Relaxed structures: P42/mnm GeO2(100) on P42/nmc HfO2(001)

5 cells of GeO2(100) on 5 of HfO2(001), with [01-1] along [110]; the film is strained by +4.7% and −4.1% in the plane and +0.1% along its normal. The learned potential PET-MAD placed the film on the substrate, for up to three pairs of terminations. DFT then relaxed up to 6 Å on each side of the interface, with the rest of the substrate held and the rest of the film rigid, and the same atoms of each slab alone.

The interface (40 Ge, 35 Hf and 150 O atoms), relaxed in r2SCAN+rVV10:
225
Lattice="3.5642 3.5642 0 -10.6927 7.1284 0 0 0 50.4" pbc="T T F"
O -1.809 3.572 7.463
O 1.755 3.572 7.463
O -8.937 7.136 7.463
O -5.373 7.136 7.463
O -1.809 7.136 7.463
Hf -1.805 1.789 8.407
Hf 1.76 1.789 8.407
Hf -5.369 5.354 8.407
Hf -1.805 5.354 8.407
Hf -5.369 8.918 8.407
O -0.022 1.791 9.34
O -7.15 5.355 9.34
O -3.586 5.355 9.34
O -0.022 5.355 9.34
O -7.15 8.92 9.34
O -1.803 3.571 10.072
O 1.761 3.571 10.072
O -8.932 7.135 10.072
O -5.367 7.135 10.072
O -1.803 7.135 10.072
Hf -3.588 3.565 11.045
Hf -0.024 3.565 11.045
Hf 3.541 3.565 11.045
Hf -7.152 7.129 11.045
Hf -3.588 7.129 11.045
O -0.004 1.783 12.043
O -7.133 5.347 12.043
O -3.569 5.347 12.043
O -0.004 5.347 12.043
O -7.133 8.911 12.043
O -5.345 3.565 12.641
O -1.78 3.564 12.641
O 1.784 3.564 12.641
O -8.909 7.129 12.641
O -5.345 7.129 12.641
Hf -1.782 1.782 13.655
Hf 1.782 1.782 13.655
Hf -5.346 5.346 13.655
Hf -1.782 5.346 13.655
Hf -5.346 8.911 13.655
O 0 1.782 14.693
O -7.128 5.346 14.693
O -3.564 5.346 14.693
O 0 5.346 14.693
O -7.128 8.911 14.693
O -5.346 3.564 15.192
O -1.782 3.564 15.192
O 1.782 3.564 15.192
O -8.911 7.129 15.192
O -5.346 7.128 15.192
Hf 0 0 16.231
Hf -3.564 3.564 16.231
Hf 0 3.564 16.231
Hf -7.128 7.128 16.231
Hf -3.564 7.128 16.231
O 0 1.782 17.269
O -7.128 5.346 17.269
O -3.564 5.346 17.269
O 0 5.346 17.269
O -7.128 8.911 17.269
O -5.346 3.564 17.769
O -1.782 3.564 17.769
O 1.782 3.564 17.769
O -8.911 7.129 17.769
O -5.346 7.128 17.769
Hf -1.782 1.782 18.807
Hf 1.782 1.782 18.807
Hf -5.346 5.346 18.807
Hf -1.782 5.346 18.807
Hf -5.346 8.911 18.807
O -7.158 5.052 19.759
O -3.576 5.27 19.826
O 0.018 5.295 19.821
O 0.016 1.711 19.885
O -7.11 9.002 19.891
O -1.776 3.483 20.329
O -5.464 7.017 20.336
O -8.772 7.121 20.287
O -1.804 7.005 20.357
O 1.756 3.481 20.51
Hf -3.564 3.468 21.279
Hf -10.563 7.165 21.325
Hf -3.627 7.152 21.337
Hf -0.037 3.405 21.522
Hf -7.105 7.423 21.522
O -3.775 5.248 22.331
O -7.116 5.514 22.326
O -0.363 5.286 22.375
O -6.833 9.147 22.525
O -0.462 1.541 22.582
O -8.799 7.52 22.818
O -2.089 3.442 22.91
O -5.225 7.254 22.922
O -2.117 7.096 22.967
O 1.11 3.366 23.215
Hf -2.14 5.255 23.841
Hf -5.388 5.361 23.8
Hf -5.095 9.142 23.796
Hf -2.434 1.73 24.014
Hf 0.882 1.55 24.342
O -6.885 6.172 24.857
O -3.741 5.687 24.981
O -0.594 5.181 25.084
O -9.514 6.886 25.103
O -1.093 1.006 25.205
O -2.492 3.539 25.508
O -5.559 4.151 25.626
O 0.314 2.923 25.735
O -5.041 8.226 25.711
O -7.967 9.086 25.695
Ge -3.981 4.62 26.524
Ge -6.912 5.261 26.515
Ge 1.868 3.313 26.605
Ge -1.026 3.961 26.561
Ge -6.208 9.442 26.572
O -2.356 5.152 27.325
O -5.265 5.826 27.339
O 0.549 4.503 27.41
O -8.129 6.481 27.361
O 3.408 3.665 27.465
O -1.251 2.666 27.902
O -4.13 3.352 27.873
O -3.456 7.578 27.895
O 1.564 1.957 27.986
O -6.342 8.273 27.951
Ge -2.159 6.399 28.73
Ge -5.032 7.062 28.747
Ge -7.913 7.783 28.746
Ge 0.001 1.438 28.775
Ge -2.847 2.156 28.767
O 1.974 4.5 29.596
O -0.893 5.205 29.575
O -3.743 5.874 29.565
O -6.605 6.585 29.591
O -9.45 7.325 29.62
O 0.167 2.717 30.13
O -2.674 3.418 30.115
O -5.525 4.113 30.097
O -4.823 8.368 30.111
O -7.672 9.098 30.124
Ge 1.753 3.186 30.952
Ge -1.098 3.899 30.952
Ge -3.95 4.612 30.952
Ge -6.801 5.324 30.952
Ge -6.088 9.601 30.952
O 3.333 3.673 31.797
O 0.482 4.386 31.797
O -2.369 5.099 31.797
O -5.221 5.812 31.797
O -8.072 6.525 31.797
O 1.552 1.891 32.31
O -1.3 2.604 32.31
O -4.151 3.317 32.31
O -3.438 7.594 32.31
O -6.29 8.307 32.31
Ge -0.03 1.404 33.154
Ge -2.881 2.117 33.154
Ge -2.169 6.394 33.154
Ge -5.02 7.107 33.154
Ge -7.872 7.82 33.154
O 1.955 4.48 33.999
O -0.896 5.193 33.999
O -3.747 5.906 33.999
O -6.599 6.619 33.999
O -9.45 7.332 33.999
O 0.174 2.697 34.513
O -2.678 3.41 34.513
O -5.529 4.123 34.513
O -4.816 8.4 34.513
O -7.668 9.113 34.513
Ge 1.753 3.186 35.356
Ge -1.098 3.899 35.356
Ge -3.95 4.612 35.356
Ge -6.801 5.324 35.356
Ge -6.088 9.601 35.356
O 3.333 3.673 36.201
O 0.482 4.386 36.201
O -2.369 5.099 36.201
O -5.221 5.812 36.201
O -8.072 6.525 36.201
O 1.552 1.891 36.714
O -1.3 2.604 36.714
O -4.151 3.317 36.714
O -3.438 7.594 36.714
O -6.29 8.307 36.714
Ge -0.03 1.404 37.558
Ge -2.881 2.117 37.558
Ge -2.169 6.394 37.558
Ge -5.02 7.107 37.558
Ge -7.872 7.82 37.558
O 1.961 4.463 38.386
O -0.89 5.176 38.386
O -3.742 5.889 38.386
O -6.593 6.602 38.386
O -9.445 7.315 38.386
O 0.167 2.688 38.934
O -2.684 3.401 38.934
O -5.536 4.114 38.934
O -4.823 8.391 38.934
O -7.674 9.104 38.934
Ge 1.758 3.184 39.76
Ge -1.094 3.897 39.76
Ge -3.945 4.609 39.76
Ge -6.796 5.322 39.76
Ge -6.083 9.6 39.76
O -0.175 0.177 40.546
O 0.538 4.454 40.546
O -2.313 5.167 40.546
O -5.165 5.879 40.546
O -8.016 6.592 40.546
O 1.576 2.084 41.224
O -1.276 2.797 41.224
O -4.127 3.51 41.224
O -3.414 7.787 41.224
O -6.265 8.5 41.224
Ge 0.152 1.237 41.982
Ge -2.699 1.95 41.982
Ge -1.986 6.227 41.982
Ge -4.838 6.94 41.982
Ge -7.689 7.653 41.982
O -1.365 1.104 42.923
O -0.652 5.381 42.923
O -3.503 6.094 42.923
O -6.355 6.807 42.923
O -9.206 7.52 42.923

The strained slab of P42/mnm GeO2(100) alone (40 Ge and 80 O atoms), relaxed in r2SCAN+rVV10:
120
Lattice="3.5642 3.5642 0 -10.6927 7.1284 0 0 0 30.72" pbc="T T F"
O 0.485 2.857 6.703
O -2.365 3.572 6.703
O -5.216 4.289 6.701
O -4.503 8.56 6.693
O -7.354 9.27 6.7
Ge 2.001 2.972 7.636
Ge -0.852 3.689 7.638
Ge -3.702 4.403 7.638
Ge -6.557 5.115 7.635
Ge -5.84 9.39 7.631
O -0.193 0.301 8.389
O 0.522 4.579 8.388
O -2.331 5.298 8.385
O -5.185 6.01 8.382
O -8.037 6.725 8.384
O 1.633 1.947 9.082
O -1.22 2.658 9.079
O -4.073 3.37 9.074
O -3.36 7.647 9.073
O -6.213 8.359 9.07
Ge -0.011 1.381 9.857
Ge -2.864 2.096 9.855
Ge -2.149 6.375 9.855
Ge -5 7.087 9.854
Ge -7.85 7.798 9.857
O 1.955 4.447 10.677
O -0.897 5.157 10.676
O -3.744 5.872 10.677
O -6.592 6.588 10.681
O -9.444 7.3 10.679
O 0.194 2.66 11.225
O -2.657 3.375 11.225
O -5.51 4.082 11.231
O -4.798 8.357 11.233
O -7.651 9.07 11.231
Ge 1.768 3.165 12.058
Ge -1.083 3.878 12.058
Ge -3.935 4.591 12.058
Ge -6.786 5.304 12.058
Ge -6.073 9.581 12.058
O 3.348 3.653 12.903
O 0.497 4.366 12.903
O -2.354 5.079 12.903
O -5.206 5.792 12.903
O -8.057 6.504 12.903
O 1.566 1.871 13.415
O -1.285 2.583 13.415
O -4.136 3.296 13.415
O -3.423 7.573 13.415
O -6.275 8.286 13.415
Ge -0.015 1.384 14.259
Ge -2.867 2.096 14.259
Ge -2.154 6.374 14.259
Ge -5.005 7.087 14.259
Ge -7.857 7.799 14.259
O 1.97 4.46 15.105
O -0.881 5.173 15.105
O -3.732 5.885 15.105
O -6.584 6.598 15.105
O -9.435 7.311 15.105
O 0.188 2.677 15.618
O -2.663 3.389 15.618
O -5.514 4.102 15.618
O -4.801 8.379 15.618
O -7.653 9.092 15.618
Ge 1.768 3.165 16.461
Ge -1.083 3.878 16.461
Ge -3.935 4.591 16.461
Ge -6.786 5.304 16.461
Ge -6.073 9.581 16.461
O 3.348 3.653 17.307
O 0.497 4.366 17.307
O -2.354 5.079 17.307
O -5.206 5.792 17.307
O -8.057 6.504 17.307
O 1.566 1.871 17.819
O -1.285 2.583 17.819
O -4.136 3.296 17.819
O -3.423 7.573 17.819
O -6.275 8.286 17.819
Ge -0.015 1.384 18.663
Ge -2.867 2.096 18.663
Ge -2.154 6.374 18.663
Ge -5.005 7.087 18.663
Ge -7.857 7.799 18.663
O 1.976 4.443 19.491
O -0.875 5.156 19.491
O -3.727 5.868 19.491
O -6.578 6.581 19.491
O -9.43 7.294 19.491
O 0.182 2.668 20.04
O -2.669 3.381 20.04
O -5.521 4.094 20.04
O -4.808 8.371 20.04
O -7.659 9.084 20.04
Ge 1.773 3.163 20.866
Ge -1.079 3.876 20.866
Ge -3.93 4.589 20.866
Ge -6.781 5.302 20.866
Ge -6.069 9.579 20.866
O -0.16 0.156 21.652
O 0.553 4.433 21.652
O -2.298 5.146 21.652
O -5.15 5.859 21.652
O -8.001 6.572 21.652
O 1.591 2.064 22.329
O -1.261 2.777 22.329
O -4.112 3.49 22.329
O -3.399 7.767 22.329
O -6.251 8.479 22.329
Ge 0.167 1.217 23.087
Ge -2.684 1.93 23.087
Ge -1.971 6.207 23.087
Ge -4.823 6.92 23.087
Ge -7.674 7.632 23.087
O -1.35 1.084 24.028
O -0.637 5.361 24.028
O -3.488 6.074 24.028
O -6.34 6.787 24.028
O -9.191 7.499 24.028
